Relaxed structures from a DFT study of atomic H adsorbed on bare RuAl(110)

They can include metastable forms and reference structures, such as a clean host or a free molecule. Learned potentials proposed many of the starting structures, and made any amorphous part.

A slab (Al32HRu32), relaxed in r2SCAN+rVV10 with the first 32 atoms held:
65
Lattice="11.9071 0 0 -5.9535 8.4196 0 0 0 23" pbc="T T F"
Al 1.488 0 5
Al 4.465 0 5
Al 7.442 0 5
Al 10.419 0 5
Ru 0 2.105 5
Ru 2.977 2.105 5
Ru 5.954 2.105 5
Ru 8.93 2.105 5
Al -1.488 4.21 5
Al 1.488 4.21 5
Al 4.465 4.21 5
Al 7.442 4.21 5
Ru -2.977 6.315 5
Ru 0 6.315 5
Ru 2.977 6.315 5
Ru 5.954 6.315 5
Ru 0 0 7.105
Ru 2.977 0 7.105
Ru 5.954 0 7.105
Ru 8.93 0 7.105
Al -1.488 2.105 7.105
Al 1.488 2.105 7.105
Al 4.465 2.105 7.105
Al 7.442 2.105 7.105
Ru -2.977 4.21 7.105
Ru 0 4.21 7.105
Ru 2.977 4.21 7.105
Ru 5.954 4.21 7.105
Al -4.465 6.315 7.105
Al -1.488 6.315 7.105
Al 1.488 6.315 7.105
Al 4.465 6.315 7.105
Al 4.465 0.001 9.192
Al 7.442 0.002 9.189
Al 10.419 0.001 9.191
Ru 0 2.104 9.192
Ru 2.976 2.104 9.191
Ru 5.955 2.104 9.188
Ru 8.929 2.105 9.188
Al -1.486 4.209 9.189
Al 1.489 4.211 9.215
Al 4.461 4.208 9.188
Al 7.442 4.21 9.197
Ru -2.978 6.316 9.188
Ru 0 6.318 9.19
Ru 2.977 6.318 9.189
Ru 5.955 6.316 9.187
Al -4.466 8.417 9.19
Ru 5.96 0.004 11.287
Ru 8.925 0.003 11.287
Al 1.49 2.083 11.267
Al 4.467 2.092 11.279
Al 7.443 2.127 11.29
Al 10.414 2.095 11.28
Ru -2.954 4.215 11.285
Ru -0.016 4.209 11.343
Ru 2.994 4.209 11.342
Ru 5.929 4.213 11.283
Al -1.485 6.326 11.279
Al 1.489 6.32 11.271
Al 4.464 6.324 11.279
Al 7.439 6.3 11.288
Ru -2.978 8.411 11.288
Ru 5.952 8.414 11.288
H 1.489 3.865 12.261

A slab (Al32HRu32), relaxed in rev-vdW-DF2 with the first 32 atoms held:
65
Lattice="11.9714 0 0 -5.9857 8.465 0 0 0 23.1242" pbc="T T F"
Al 1.496 0 5.027
Al 4.489 0 5.027
Al 7.482 0 5.027
Al 10.475 0 5.027
Ru 0 2.116 5.027
Ru 2.993 2.116 5.027
Ru 5.986 2.116 5.027
Ru 8.978 2.116 5.027
Al -1.496 4.233 5.027
Al 1.496 4.233 5.027
Al 4.489 4.233 5.027
Al 7.482 4.233 5.027
Ru -2.993 6.349 5.027
Ru 0 6.349 5.027
Ru 2.993 6.349 5.027
Ru 5.986 6.349 5.027
Ru 0 0 7.143
Ru 2.993 0 7.143
Ru 5.986 0 7.143
Ru 8.978 0 7.143
Al -1.496 2.116 7.143
Al 1.496 2.116 7.143
Al 4.489 2.116 7.143
Al 7.482 2.116 7.143
Ru -2.993 4.233 7.143
Ru 0 4.233 7.143
Ru 2.993 4.233 7.143
Ru 5.986 4.233 7.143
Al -4.489 6.349 7.143
Al -1.496 6.349 7.143
Al 1.496 6.349 7.143
Al 4.489 6.349 7.143
Al 1.496 0.001 9.234
Al 7.482 0.001 9.235
Al 10.475 0.006 9.233
Ru -0.001 2.119 9.236
Ru 2.992 2.115 9.237
Ru 5.986 2.115 9.237
Ru 8.98 2.118 9.237
Al -1.496 4.234 9.24
Al 1.503 4.236 9.231
Al 7.476 4.235 9.232
Ru -2.992 6.35 9.238
Ru -0.001 6.35 9.239
Ru 2.993 6.352 9.239
Ru 5.985 6.351 9.24
Al -1.496 8.464 9.232
Al 4.489 4.232 9.26
Ru 0.001 0.012 11.331
Ru 8.979 0.015 11.331
Ru 0.029 4.233 11.325
Ru 8.951 4.232 11.327
Al 4.488 6.382 11.345
Ru -2.989 8.462 11.329
Ru -0.006 8.461 11.329
Al -1.494 2.138 11.374
Al 1.502 2.111 11.364
Al 4.489 2.108 11.351
Al 7.475 2.11 11.364
Ru 2.983 4.235 11.388
Ru 5.995 4.234 11.389
Al -1.497 6.327 11.377
Al -4.491 6.361 11.366
Al 1.499 6.364 11.367
H 4.489 4.577 12.337

A slab (Al32HRu32), relaxed in vdW-DF2 with the first 32 atoms held:
65
Lattice="12.2309 0 0 -6.1155 8.6486 0 0 0 23.6256" pbc="T T F"
Al 1.528 0 5.136
Al 4.586 0 5.136
Al 7.644 0 5.136
Al 10.702 0 5.136
Ru 0 2.162 5.136
Ru 3.058 2.162 5.136
Ru 6.116 2.162 5.136
Ru 9.173 2.162 5.136
Al -1.529 4.324 5.136
Al 1.529 4.324 5.136
Al 4.586 4.324 5.136
Al 7.644 4.324 5.136
Ru -3.058 6.487 5.136
Ru 0 6.487 5.136
Ru 3.058 6.487 5.136
Ru 6.116 6.487 5.136
Ru 0 0 7.298
Ru 3.058 0 7.298
Ru 6.116 0 7.298
Ru 9.173 0 7.298
Al -1.528 2.162 7.298
Al 1.529 2.162 7.298
Al 4.586 2.162 7.298
Al 7.644 2.162 7.298
Ru -3.058 4.324 7.298
Ru 0 4.324 7.298
Ru 3.058 4.324 7.298
Ru 6.116 4.324 7.298
Al -4.586 6.487 7.298
Al -1.528 6.487 7.298
Al 1.529 6.487 7.298
Al 4.586 6.487 7.298
Al 1.528 -0.001 9.431
Al 7.645 -0.001 9.432
Al 10.703 0.006 9.432
Ru -0.001 2.164 9.433
Ru 3.057 2.162 9.434
Ru 6.116 2.162 9.434
Ru 9.175 2.163 9.433
Al -1.529 4.325 9.439
Al 1.536 4.327 9.432
Al 7.638 4.327 9.434
Ru -3.057 6.487 9.435
Ru -0.001 6.487 9.436
Ru 3.059 6.486 9.438
Ru 6.115 6.485 9.439
Al -1.529 8.647 9.431
Al 4.587 4.322 9.458
Ru 0.007 0.016 11.579
Ru 9.168 0.018 11.58
Al 4.586 2.141 11.588
Al -1.527 2.182 11.616
Al 1.54 2.158 11.604
Al 7.632 2.156 11.604
Ru 0.03 4.322 11.574
Ru 3.053 4.321 11.641
Ru 6.12 4.32 11.642
Ru 9.145 4.32 11.576
Al -4.589 6.496 11.606
Al -1.53 6.459 11.619
Al 1.533 6.499 11.606
Al 4.586 6.546 11.574
Ru -3.054 8.641 11.576
Ru -0.005 8.64 11.577
H 4.586 4.818 12.551

A slab (Al32HRu32), relaxed in RPBE with the first 32 atoms held:
65
Lattice="12.0857 0 0 -6.0428 8.5458 0 0 0 23.345" pbc="T T F"
Al 1.51 0 5.075
Al 4.532 0 5.075
Al 7.554 0 5.075
Al 10.575 0 5.075
Ru 0 2.137 5.075
Ru 3.022 2.137 5.075
Ru 6.043 2.137 5.075
Ru 9.064 2.137 5.075
Al -1.51 4.273 5.075
Al 1.51 4.273 5.075
Al 4.532 4.273 5.075
Al 7.554 4.273 5.075
Ru -3.022 6.41 5.075
Ru 0 6.41 5.075
Ru 3.022 6.41 5.075
Ru 6.043 6.41 5.075
Ru 0 0 7.212
Ru 3.022 0 7.212
Ru 6.043 0 7.212
Ru 9.064 0 7.212
Al -1.51 2.137 7.212
Al 1.51 2.137 7.212
Al 4.532 2.137 7.212
Al 7.554 2.137 7.212
Ru -3.022 4.273 7.212
Ru 0 4.273 7.212
Ru 3.022 4.273 7.212
Ru 6.043 4.273 7.212
Al -4.532 6.41 7.212
Al -1.51 6.41 7.212
Al 1.51 6.41 7.212
Al 4.532 6.41 7.212
Al 1.51 0.001 9.328
Al 7.554 0.001 9.329
Al 10.575 0.005 9.327
Ru -0.001 2.138 9.319
Ru 3.021 2.135 9.321
Ru 6.043 2.135 9.32
Ru 9.066 2.137 9.319
Al -1.511 4.274 9.335
Al 1.517 4.276 9.326
Al 7.548 4.275 9.327
Ru -3.021 6.411 9.32
Ru -0.001 6.411 9.321
Ru 3.022 6.413 9.323
Ru 6.042 6.412 9.323
Al -1.511 8.545 9.326
Al 4.532 4.273 9.353
Ru 0.001 0.01 11.446
Ru 9.066 0.012 11.447
Al 1.515 2.131 11.447
Al 4.532 2.132 11.438
Al 7.548 2.13 11.447
Ru 0.028 4.274 11.442
Ru 9.038 4.272 11.444
Al -4.531 6.422 11.449
Al 1.511 6.424 11.449
Al 4.531 6.439 11.432
Ru -3.016 8.545 11.444
Ru -0.006 8.544 11.445
Al -1.509 2.157 11.456
Ru 3.011 4.277 11.505
Ru 6.053 4.276 11.505
Al -1.512 6.389 11.459
H 4.532 4.634 12.432
